Relaxed structures: P21/c SrNb2O6(011) on Pnma Cd2GeAs4(100)

1 cell of SrNb2O6(011) on 1 of Cd2GeAs4(100), with [100] along [010]; the film is strained by +3.2% and −3.5% in the plane and +0.4% along its normal. The learned potential PET-MAD placed the film on the substrate, for up to three pairs of terminations. DFT then relaxed up to 6 Å on each side of the interface, with the rest of the substrate held and the rest of the film rigid, and the same atoms of each slab alone.

The interface (56 As, 28 Cd, 14 Ge, 32 Nb, 96 O and 16 Sr atoms), relaxed in r2SCAN+rVV10:
242
Lattice="7.4164 0 0 0 12.7301 0 0 0 57.6" pbc="T T F"
As 1.854 12.379 6.564
Ge 5.564 5.443 6.737
As 1.857 5.374 6.851
As 3.788 8.623 7.173
As 7.34 8.62 7.17
Cd 0.331 1.641 7.465
Cd 3.379 1.635 7.47
As 3.714 4.215 7.931
As 7.415 4.215 7.93
Ge 1.857 7.505 8.137
Cd 0.101 11.1 8.205
Cd 3.604 11.102 8.207
As 5.566 0.368 8.343
As 5.563 7.472 8.358
As 1.854 0.993 10.424
Cd 0.178 4.727 10.511
Cd 3.529 4.726 10.512
As 1.855 6.883 10.525
Ge 5.564 1.029 10.647
As 3.794 10.509 10.876
As 7.333 10.507 10.877
As 0.098 2.228 11.538
As 3.61 2.228 11.538
Ge 1.854 11.678 11.789
As 5.562 5.852 11.888
Cd 3.898 8.021 11.879
Cd 7.226 8.021 11.879
As 5.562 11.749 12.041
As 1.854 5.384 14
Cd 0.19 1.656 14.162
Cd 3.518 1.656 14.162
As 1.854 12.217 14.153
Ge 5.562 5.313 14.252
As 3.806 8.593 14.503
As 7.318 8.593 14.503
As 0.098 4.137 15.153
As 3.61 4.137 15.153
Ge 1.854 7.417 15.404
As 5.562 0.513 15.503
Cd 3.898 11.075 15.495
Cd 7.226 11.075 15.495
As 5.562 7.346 15.657
As 1.854 0.981 17.615
Cd 0.19 4.71 17.777
Cd 3.518 4.71 17.777
As 1.854 6.878 17.768
Ge 5.562 1.052 17.867
As 3.806 10.502 18.118
As 7.318 10.502 18.118
As 0.098 2.228 18.769
As 3.61 2.228 18.769
Ge 1.854 11.678 19.019
As 5.562 5.852 19.119
Cd 3.898 8.021 19.11
Cd 7.226 8.021 19.11
As 5.562 11.749 19.272
As 1.854 5.384 21.23
Cd 0.19 1.656 21.392
Cd 3.518 1.656 21.392
As 1.854 12.217 21.384
Ge 5.562 5.313 21.483
As 3.806 8.593 21.733
As 7.318 8.593 21.733
As 0.098 4.137 22.384
As 3.61 4.137 22.384
Ge 1.854 7.417 22.635
As 5.562 0.513 22.734
Cd 3.898 11.075 22.725
Cd 7.226 11.075 22.725
As 5.562 7.346 22.887
As 1.854 0.981 24.845
Cd 0.19 4.71 25.008
Cd 3.518 4.71 25.008
As 1.854 6.878 24.999
Ge 5.562 1.052 25.098
As 3.806 10.502 25.349
As 7.318 10.502 25.349
As 3.611 2.216 25.994
As 0.1 2.201 26.053
As 5.597 5.929 26.321
Ge 1.853 11.707 26.269
Cd 7.255 8.063 26.437
As 5.564 11.731 26.423
Cd 3.829 8.028 26.471
As 1.886 5.324 28.481
Cd 3.476 1.552 28.616
As 1.802 12.161 28.645
Cd 0.006 1.523 28.74
Ge 5.688 5.288 28.652
Cd 4.496 11.313 28.891
As 3.835 8.65 29.115
As 7.26 8.91 29.069
As 3.76 4.062 29.457
As 0.156 4.079 29.671
Ge 1.707 7.517 29.826
As 5.676 7.338 30.065
As 5.537 0.512 30.458
Cd 6.368 10.84 31.392
O 1.22 7.225 31.644
Sr 2.615 11.388 31.672
Sr 2.431 4.851 31.998
O 3.871 6.838 32.053
O 2.506 2.123 32.369
O 0.85 9.889 32.58
O 4.18 9.791 32.684
O 4.587 3.863 33.036
Nb 4.297 1.756 33.145
O 0.449 3.828 33.1
O 6.265 7.989 33.224
O 1.041 12.623 33.197
O 6.26 1.611 33.325
Nb 0.75 1.78 33.255
Nb 4.304 7.966 33.336
Nb 0.73 8.11 33.251
O 3.978 12.651 33.33
O 6.229 11.234 33.748
O 2.467 7.917 34.116
Nb 0.603 11.066 34.536
O 2.523 4.591 34.602
O 0.342 6.361 34.624
Nb 4.478 10.989 34.556
O 4.726 6.357 34.744
O 2.522 10.884 34.715
Nb 4.456 4.531 34.791
Nb 0.584 4.57 34.841
O 4.084 2.189 34.932
O 1 2.116 35.015
O 0.377 9.275 35.124
O 4.662 9.25 35.248
O 6.236 3.954 35.401
Sr 6.212 1.451 36.098
O 0.276 12.032 36.085
O 4.781 12.009 36.097
Sr 6.24 7.685 36.364
Sr 2.515 8.726 36.485
O 1.07 4.351 36.842
Sr 2.546 2.169 36.908
O 3.998 4.346 36.85
O 2.533 12.391 37.534
O 0.963 7.162 37.716
O 4.085 7.158 37.717
O 0.383 1.381 38.002
O 4.662 1.384 38.005
O 6.241 5.532 38.096
Nb 0.758 11.849 38.126
Nb 4.319 11.845 38.13
O 1.052 10.009 38.25
O 4.004 10.005 38.241
Nb 0.759 5.389 38.356
Nb 4.325 5.389 38.356
O 6.241 11.736 38.383
O 6.227 8.553 38.785
O 2.531 5.244 39.135
O 2.517 2.062 39.532
Nb 0.584 8.393 39.566
Nb 4.437 8.396 39.568
O 0.287 3.782 39.672
O 4.756 3.785 39.685
Nb 0.581 1.938 39.792
Nb 4.436 1.945 39.792
O 2.518 8.255 39.817
O 0.96 12.418 39.912
O 4.094 12.41 39.913
O 0.378 6.624 40.21
O 4.675 6.628 40.207
O 6.225 1.397 40.382
O 0.286 9.434 41.081
O 4.777 9.432 41.078
Sr 6.238 11.611 41.069
Sr 6.239 5.031 41.406
Sr 2.533 6.142 41.521
O 1.071 1.746 41.84
O 3.996 1.746 41.847
Sr 2.533 12.295 41.852
O 2.546 9.781 42.537
O 4.098 4.549 42.72
O 0.976 4.553 42.718
O 0.397 11.502 43.005
O 4.675 11.505 43.008
O 6.254 2.922 43.098
Nb 0.771 9.24 43.128
Nb 4.332 9.236 43.132
O 4.017 7.396 43.243
O 1.066 7.399 43.252
Nb 0.773 2.78 43.359
Nb 4.338 2.78 43.358
O 6.254 9.127 43.386
O 6.24 5.944 43.788
O 2.545 2.634 44.138
O 2.53 12.182 44.535
Nb 0.597 5.784 44.569
Nb 4.451 5.786 44.571
O 0.301 1.173 44.675
O 4.77 1.176 44.688
O 2.532 5.646 44.82
Nb 0.595 12.059 44.795
Nb 4.449 12.066 44.794
O 0.974 9.809 44.915
O 4.107 9.801 44.916
O 0.392 4.015 45.213
O 4.688 4.019 45.21
O 6.238 11.518 45.385
Sr 6.247 9.04 46.038
O 0.302 6.859 46.074
O 4.766 6.861 46.073
Sr 6.245 2.444 46.413
Sr 2.537 3.461 46.577
Sr 2.537 9.797 46.786
O 1.029 11.841 46.827
O 4.039 11.842 46.829
O 0.939 1.828 47.614
O 4.133 1.829 47.615
O 2.536 7.282 47.583
O 0.425 9.058 48.01
O 4.651 9.059 48.012
Nb 0.763 6.615 48.083
Nb 4.308 6.616 48.083
O 1.005 4.824 48.159
O 4.068 4.824 48.161
O 6.245 6.621 48.31
O 6.244 0.096 48.369
Nb 0.786 0.16 48.382
Nb 4.288 0.163 48.383
O 6.244 3.321 48.795
O 2.536 12.56 49.059
O 2.536 3.159 49.472
Nb 0.622 3.175 49.639
Nb 4.446 3.176 49.641
Nb 0.61 9.33 49.794
Nb 4.465 9.329 49.796
O 0.853 7.233 49.887
O 4.218 7.232 49.888
O 0.371 11.169 49.897
O 4.7 11.17 49.902
O 2.536 9.422 50.103
O 0.442 1.371 50.199
O 4.631 1.372 50.2
O 6.245 8.936 50.667
Sr 6.244 6.137 50.869
O 0.317 4.217 51.04
O 4.753 4.219 51.042
Sr 6.244 12.625 51.065

The strained slab of P21/c SrNb2O6(011) alone (32 Nb, 96 O and 16 Sr atoms), relaxed in r2SCAN+rVV10:
144
Lattice="7.4164 0 0 0 12.7301 0 0 0 33.6" pbc="T T F"
O 1.021 6.986 7.225
O 4.027 6.987 7.226
Sr 2.524 11.318 7.204
Sr 2.525 5.064 7.376
O 2.524 2.263 7.589
O 6.232 1.795 8.106
O 0.913 9.842 8.074
O 4.136 9.842 8.073
O 0.98 0.045 8.391
O 4.067 0.044 8.393
O 0.493 3.976 8.362
O 4.556 3.976 8.363
Nb 0.738 1.883 8.452
Nb 4.31 1.883 8.453
Nb 0.728 8.028 8.632
Nb 4.319 8.03 8.632
O 6.232 8.054 8.796
O 6.233 11.388 9.19
O 2.524 7.874 9.471
O 2.524 4.581 9.95
Nb 0.565 11.042 9.875
Nb 4.483 11.043 9.875
O 2.524 11.131 9.89
O 0.349 6.38 10.103
O 4.699 6.38 10.104
O 0.907 2.165 10.239
O 4.139 2.165 10.24
Nb 0.586 4.585 10.171
Nb 4.461 4.585 10.174
O 0.422 9.368 10.64
O 4.624 9.368 10.639
O 6.233 3.936 10.697
O 0.318 12.083 11.436
O 4.735 12.082 11.436
Sr 6.231 1.412 11.479
Sr 6.231 7.753 11.694
Sr 2.523 8.736 11.847
Sr 2.522 2.145 12.202
O 1.059 4.347 12.185
O 3.997 4.344 12.188
O 2.53 12.412 12.872
O 0.96 7.183 13.053
O 4.082 7.179 13.055
O 0.381 1.402 13.34
O 4.659 1.405 13.343
O 6.238 5.553 13.433
Nb 0.755 11.87 13.463
Nb 4.316 11.866 13.467
O 1.05 10.03 13.587
O 4.001 10.026 13.578
Nb 0.757 5.41 13.694
Nb 4.322 5.41 13.693
O 6.238 11.757 13.72
O 6.224 8.574 14.122
O 2.529 5.265 14.473
O 2.514 2.083 14.869
Nb 0.581 8.414 14.904
Nb 4.435 8.417 14.905
O 0.285 3.803 15.009
O 4.754 3.806 15.022
Nb 0.579 1.959 15.13
Nb 4.433 1.966 15.129
O 2.516 8.276 15.154
O 0.958 12.44 15.249
O 4.091 12.432 15.25
O 0.376 6.645 15.548
O 4.673 6.649 15.544
O 6.222 1.418 15.719
O 0.284 9.455 16.418
O 4.774 9.453 16.415
Sr 6.236 11.632 16.406
Sr 6.236 5.052 16.743
Sr 2.531 6.163 16.858
O 1.069 1.767 17.178
O 3.994 1.767 17.184
Sr 2.531 12.316 17.189
O 2.544 9.803 17.874
O 0.974 4.574 18.056
O 4.096 4.57 18.057
O 0.394 11.523 18.342
O 4.673 11.526 18.345
O 6.251 2.944 18.436
Nb 0.768 9.261 18.466
Nb 4.33 9.257 18.47
O 1.063 7.42 18.59
O 4.015 7.417 18.581
Nb 0.77 2.801 18.696
Nb 4.336 2.801 18.696
O 6.252 9.148 18.723
O 6.238 5.965 19.125
O 2.542 2.655 19.475
Nb 0.595 5.805 19.906
Nb 4.448 5.808 19.908
O 2.527 12.204 19.872
O 0.298 1.194 20.012
O 4.767 1.197 20.025
Nb 0.592 12.08 20.132
Nb 4.447 12.087 20.132
O 2.529 5.667 20.157
O 0.971 9.83 20.252
O 4.105 9.822 20.253
O 4.686 4.04 20.547
O 0.389 4.036 20.55
O 6.236 11.539 20.722
O 0.3 6.88 21.411
O 4.763 6.882 21.411
Sr 6.244 9.062 21.375
Sr 6.243 2.465 21.75
Sr 2.534 3.482 21.914
Sr 2.535 9.818 22.123
O 1.027 11.862 22.165
O 4.036 11.863 22.166
O 2.533 7.303 22.92
O 0.937 1.849 22.952
O 4.13 1.85 22.952
O 0.422 9.079 23.347
O 4.649 9.08 23.349
Nb 0.76 6.636 23.42
Nb 4.306 6.637 23.42
O 1.002 4.845 23.496
O 4.066 4.845 23.498
O 6.242 6.642 23.648
O 6.242 0.117 23.707
Nb 0.783 0.181 23.719
Nb 4.285 0.184 23.72
O 6.241 3.342 24.132
O 2.533 12.581 24.396
O 2.534 3.18 24.81
Nb 0.62 3.196 24.977
Nb 4.444 3.197 24.979
Nb 0.607 9.351 25.131
Nb 4.463 9.35 25.133
O 0.851 7.254 25.224
O 4.215 7.254 25.226
O 0.368 11.19 25.235
O 4.698 11.191 25.239
O 2.534 9.443 25.44
O 0.439 1.392 25.536
O 4.628 1.393 25.537
O 6.242 8.957 26.004
Sr 6.241 6.158 26.206
O 0.314 4.238 26.377
O 4.75 4.24 26.38
Sr 6.242 12.646 26.402

The interface (56 As, 28 Cd, 14 Ge, 32 Nb, 96 O and 16 Sr atoms), relaxed in r2SCAN+rVV10:
242
Lattice="7.4164 0 0 0 12.7301 0 0 0 60.48" pbc="T T F"
As 1.854 12.379 7.765
Ge 5.564 5.443 7.938
As 1.857 5.374 8.051
As 3.788 8.623 8.374
As 7.34 8.62 8.371
Cd 0.331 1.641 8.666
Cd 3.379 1.635 8.671
As 3.714 4.215 9.131
As 7.415 4.215 9.131
Ge 1.857 7.505 9.338
Cd 0.101 11.1 9.406
Cd 3.604 11.102 9.408
As 5.566 0.368 9.544
As 5.563 7.472 9.559
As 1.854 0.993 11.624
Cd 0.178 4.727 11.712
Cd 3.529 4.726 11.713
As 1.855 6.883 11.726
Ge 5.564 1.029 11.847
As 3.794 10.509 12.077
As 7.333 10.507 12.078
As 0.098 2.228 12.739
As 3.61 2.228 12.739
Ge 1.854 11.678 12.99
As 5.562 5.852 13.089
Cd 3.898 8.021 13.08
Cd 7.226 8.021 13.08
As 5.562 11.749 13.242
As 1.854 5.384 15.201
Cd 0.19 1.656 15.363
Cd 3.518 1.656 15.363
As 1.854 12.217 15.354
Ge 5.562 5.313 15.453
As 3.806 8.593 15.704
As 7.318 8.593 15.704
As 0.098 4.137 16.354
As 3.61 4.137 16.354
Ge 1.854 7.417 16.605
As 5.562 0.513 16.704
Cd 3.898 11.075 16.695
Cd 7.226 11.075 16.695
As 5.562 7.346 16.858
As 1.854 0.981 18.816
Cd 0.19 4.71 18.978
Cd 3.518 4.71 18.978
As 1.854 6.878 18.969
Ge 5.562 1.052 19.068
As 3.806 10.502 19.319
As 7.318 10.502 19.319
As 0.098 2.228 19.969
As 3.61 2.228 19.969
Ge 1.854 11.678 20.22
As 5.562 5.852 20.319
Cd 3.898 8.021 20.311
Cd 7.226 8.021 20.311
As 5.562 11.749 20.473
As 1.854 5.384 22.431
Cd 0.19 1.656 22.593
Cd 3.518 1.656 22.593
As 1.854 12.217 22.584
Ge 5.562 5.313 22.683
As 3.806 8.593 22.934
As 7.318 8.593 22.934
As 0.098 4.137 23.585
As 3.61 4.137 23.585
Ge 1.854 7.417 23.835
As 5.562 0.513 23.935
Cd 3.898 11.075 23.926
Cd 7.226 11.075 23.926
As 5.562 7.346 24.088
As 1.854 0.981 26.046
Cd 0.19 4.71 26.208
Cd 3.518 4.71 26.208
As 1.854 6.878 26.199
Ge 5.562 1.052 26.299
As 3.806 10.502 26.549
As 7.318 10.502 26.549
As 0.104 2.225 27.189
As 3.604 2.225 27.189
Cd 3.949 8.007 27.48
Cd 7.175 8.006 27.479
Ge 1.854 11.679 27.48
As 5.562 5.801 27.565
As 5.562 11.727 27.702
As 1.845 5.102 29.73
Cd 3.699 1.599 29.802
Cd 7.413 1.598 29.804
As 1.849 12.281 29.814
Ge 5.557 5.234 29.945
As 3.799 8.573 30.101
As 7.316 8.572 30.101
As 0.048 4.063 30.95
As 3.646 4.065 30.945
Ge 1.85 7.31 30.869
Cd 7.224 11.044 31.144
As 5.555 0.371 31.244
Cd 3.884 11.043 31.15
As 5.557 7.334 31.277
Sr 5.542 2.658 33.308
O 0.315 10.727 33.278
O 3.351 10.728 33.278
Sr 1.833 8.757 33.672
O 1.832 5.788 33.872
O 5.54 5.266 34.131
O 0.099 0.798 34.269
O 3.566 0.799 34.268
O 3.884 7.539 34.548
O 7.197 7.54 34.547
Nb 0.052 5.436 34.62
Nb 3.612 5.436 34.62
O 0.183 3.585 34.741
O 3.482 3.585 34.741
Nb 0.023 11.75 34.792
Nb 3.64 11.752 34.792
O 5.54 11.62 34.913
O 5.54 2.195 35.55
O 1.832 11.492 35.542
Nb 3.714 1.908 36.112
Nb 7.366 1.907 36.112
O 1.832 8.135 36.146
O 3.977 9.957 36.217
O 7.103 9.958 36.216
O 1.832 1.9 36.404
O 0.18 5.763 36.414
O 3.481 5.763 36.415
Nb 3.773 8.157 36.353
Nb 7.306 8.158 36.351
O 3.917 0.151 36.767
O 7.162 0.151 36.769
O 5.541 7.544 36.912
O 4.061 2.924 37.662
O 7.023 2.925 37.663
Sr 5.538 4.992 37.689
Sr 5.538 11.296 37.874
Sr 1.831 12.289 38.032
Sr 1.829 5.716 38.379
O 0.366 7.929 38.377
O 3.304 7.926 38.38
O 1.838 3.246 39.072
O 0.267 10.748 39.254
O 3.389 10.744 39.255
O 3.966 4.97 39.543
O 7.104 4.966 39.54
O 5.545 9.117 39.634
Nb 0.062 2.705 39.664
Nb 3.624 2.701 39.668
O 0.357 0.864 39.788
O 3.309 0.861 39.779
O 5.546 2.592 39.921
Nb 0.064 8.975 39.894
Nb 3.629 8.975 39.894
O 5.532 12.139 40.323
O 1.836 8.829 40.673
O 1.821 5.647 41.07
Nb 3.742 11.981 41.106
Nb 7.305 11.979 41.104
O 4.061 7.371 41.223
O 7.008 7.367 41.21
Nb 3.74 5.531 41.33
Nb 7.302 5.524 41.33
O 0.265 3.274 41.45
O 1.823 11.841 41.355
O 3.398 3.266 41.451
O 3.98 10.213 41.745
O 7.099 10.21 41.748
O 5.529 4.983 41.92
O 4.081 0.288 42.616
O 7.008 0.29 42.619
Sr 5.543 2.467 42.607
Sr 5.543 8.617 42.944
Sr 1.838 9.728 43.059
Sr 1.838 3.151 43.39
O 0.376 5.332 43.379
O 3.301 5.332 43.385
O 1.851 0.637 44.075
O 0.281 8.139 44.257
O 3.403 8.135 44.258
O 3.98 2.36 44.546
O 7.118 2.357 44.543
O 5.559 6.508 44.636
Nb 0.076 0.095 44.667
Nb 3.637 0.091 44.67
O 0.37 10.985 44.791
O 3.322 10.982 44.782
Nb 0.078 6.366 44.897
Nb 3.643 6.365 44.896
O 5.559 12.713 44.924
O 5.545 9.529 45.326
O 1.85 6.22 45.676
O 1.835 3.038 46.073
Nb 3.755 9.372 46.109
Nb 7.318 9.37 46.107
O 4.075 4.762 46.226
O 7.022 4.758 46.213
Nb 3.754 2.922 46.332
Nb 7.316 2.915 46.333
O 1.836 9.232 46.358
O 0.278 0.665 46.453
O 3.412 0.657 46.454
O 3.993 7.604 46.748
O 7.113 7.601 46.751
O 5.543 2.374 46.923
O 4.074 10.419 47.626
O 7.02 10.416 47.627
Sr 5.551 12.61 47.575
Sr 5.55 6 47.946
Sr 1.842 7.063 48.063
Sr 1.842 0.661 48.324
O 0.365 2.732 48.366
O 3.313 2.734 48.369
O 1.84 10.848 49.111
O 0.284 5.485 49.189
O 3.399 5.485 49.19
O 3.946 12.588 49.523
O 7.155 12.588 49.521
O 5.551 3.854 49.598
Nb 0.079 10.199 49.655
Nb 3.603 10.201 49.656
O 0.398 8.395 49.766
O 3.285 8.395 49.766
Nb 0.031 3.782 49.904
Nb 3.66 3.783 49.907
O 5.549 10.13 49.879
O 5.549 6.945 50.276
O 1.84 3.514 50.648
O 4.006 2.062 51.204
O 7.09 2.062 51.201
Nb 3.792 6.813 51.151
Nb 7.303 6.811 51.152
Nb 3.781 0.257 51.298
Nb 7.318 0.258 51.296
O 1.841 6.634 51.356
O 0.174 10.83 51.427
O 3.505 10.831 51.427
O 1.84 0.348 51.657
O 3.934 4.992 51.721
O 7.165 4.99 51.722
O 5.549 12.56 52.146
Sr 5.548 9.809 52.432
O 4.105 7.839 52.566
O 6.991 7.835 52.569
Sr 1.841 4.565 52.717

The strained slab of P21/c SrNb2O6(011) alone (32 Nb, 96 O and 16 Sr atoms), relaxed in r2SCAN+rVV10:
144
Lattice="7.4164 0 0 0 12.7301 0 0 0 33.6" pbc="T T F"
Sr 5.537 1.069 7.079
O 0.38 10.537 7.235
O 3.276 10.539 7.234
Sr 1.829 8.559 7.362
O 1.828 5.798 7.647
O 0.214 0.653 8.084
O 3.443 0.654 8.083
O 5.536 5.301 8.1
O 3.874 7.537 8.364
O 7.2 7.537 8.362
O 5.536 11.735 8.445
Nb 0.054 5.389 8.492
Nb 3.602 5.389 8.492
O 0.275 3.584 8.609
O 3.381 3.584 8.61
Nb 0.07 11.556 8.659
Nb 3.586 11.557 8.659
O 5.537 2.119 9.142
O 1.828 11.41 9.527
Nb 3.723 1.862 9.89
Nb 7.352 1.862 9.89
O 1.828 8.241 9.924
O 4.091 9.969 10.039
O 6.981 9.969 10.039
Nb 3.774 8.162 10.145
Nb 7.298 8.162 10.143
O 1.829 1.801 10.201
O 0.21 5.795 10.268
O 3.444 5.795 10.269
O 3.974 0.149 10.6
O 7.098 0.15 10.602
O 5.537 7.533 10.707
O 4.072 2.896 11.433
O 7.006 2.897 11.434
Sr 5.535 4.988 11.482
Sr 5.535 11.315 11.744
Sr 1.827 12.347 11.854
Sr 1.826 5.748 12.214
O 3.297 7.95 12.175
O 0.367 7.952 12.172
O 1.835 3.261 12.872
O 0.264 10.763 13.053
O 3.386 10.759 13.055
O 3.963 4.985 13.343
O 7.101 4.981 13.34
O 5.542 9.133 13.434
Nb 0.059 2.72 13.464
Nb 3.621 2.716 13.467
O 0.354 0.879 13.588
O 3.306 0.876 13.579
O 5.543 2.607 13.721
Nb 0.061 8.99 13.694
Nb 3.626 8.99 13.693
O 5.529 12.154 14.123
O 1.833 8.844 14.473
O 1.818 5.662 14.87
Nb 3.739 11.996 14.906
Nb 7.302 11.994 14.904
O 4.058 7.386 15.023
O 7.005 7.383 15.01
Nb 3.737 5.546 15.129
Nb 7.299 5.539 15.13
O 0.262 3.289 15.25
O 1.82 11.856 15.155
O 3.395 3.281 15.251
O 3.977 10.229 15.545
O 7.096 10.225 15.548
O 5.526 4.998 15.72
O 4.078 0.303 16.416
O 7.005 0.305 16.419
Sr 5.54 2.482 16.407
Sr 5.54 8.632 16.744
Sr 1.835 9.743 16.859
Sr 1.835 3.166 17.19
O 0.373 5.347 17.178
O 3.298 5.347 17.185
O 1.848 0.652 17.875
O 0.278 8.154 18.056
O 3.4 8.15 18.058
O 3.977 2.375 18.346
O 7.115 2.372 18.343
O 5.556 6.523 18.436
Nb 0.073 0.111 18.466
Nb 3.634 0.107 18.47
O 0.367 11 18.59
O 3.319 10.997 18.581
Nb 0.075 6.381 18.697
Nb 3.64 6.381 18.696
O 5.556 12.728 18.723
O 5.542 9.544 19.125
O 1.847 6.235 19.476
O 1.832 3.053 19.873
Nb 3.752 9.387 19.909
Nb 7.315 9.385 19.907
O 4.072 4.777 20.026
O 7.019 4.773 20.013
Nb 3.751 2.937 20.132
Nb 7.313 2.93 20.133
O 1.833 9.247 20.157
O 0.275 0.68 20.252
O 3.409 0.672 20.253
O 3.99 7.62 20.548
O 7.11 7.616 20.551
O 5.54 2.389 20.722
O 4.071 10.434 21.425
O 7.017 10.431 21.426
Sr 5.548 12.625 21.375
Sr 5.547 6.015 21.745
Sr 1.839 7.078 21.863
Sr 1.839 0.676 22.123
O 0.362 2.747 22.166
O 3.31 2.749 22.169
O 1.837 10.864 22.911
O 0.281 5.5 22.989
O 3.396 5.5 22.99
O 3.943 12.603 23.323
O 7.152 12.603 23.321
O 5.548 3.869 23.397
Nb 0.076 10.214 23.455
Nb 3.6 10.216 23.455
O 0.395 8.41 23.566
O 3.282 8.41 23.565
Nb 0.028 3.797 23.704
Nb 3.657 3.798 23.706
O 5.546 10.145 23.679
O 5.546 6.96 24.076
O 1.837 3.529 24.448
O 4.003 2.077 25.003
O 7.087 2.077 25.001
Nb 3.788 6.828 24.95
Nb 7.3 6.826 24.952
Nb 3.778 0.272 25.098
Nb 7.315 0.273 25.095
O 1.838 6.649 25.156
O 0.171 10.845 25.227
O 3.502 10.846 25.227
O 1.837 0.363 25.457
O 3.931 5.007 25.521
O 7.162 5.006 25.522
O 5.546 12.576 25.946
Sr 5.545 9.824 26.232
O 6.988 7.85 26.369
O 4.102 7.854 26.366
Sr 1.838 4.58 26.517
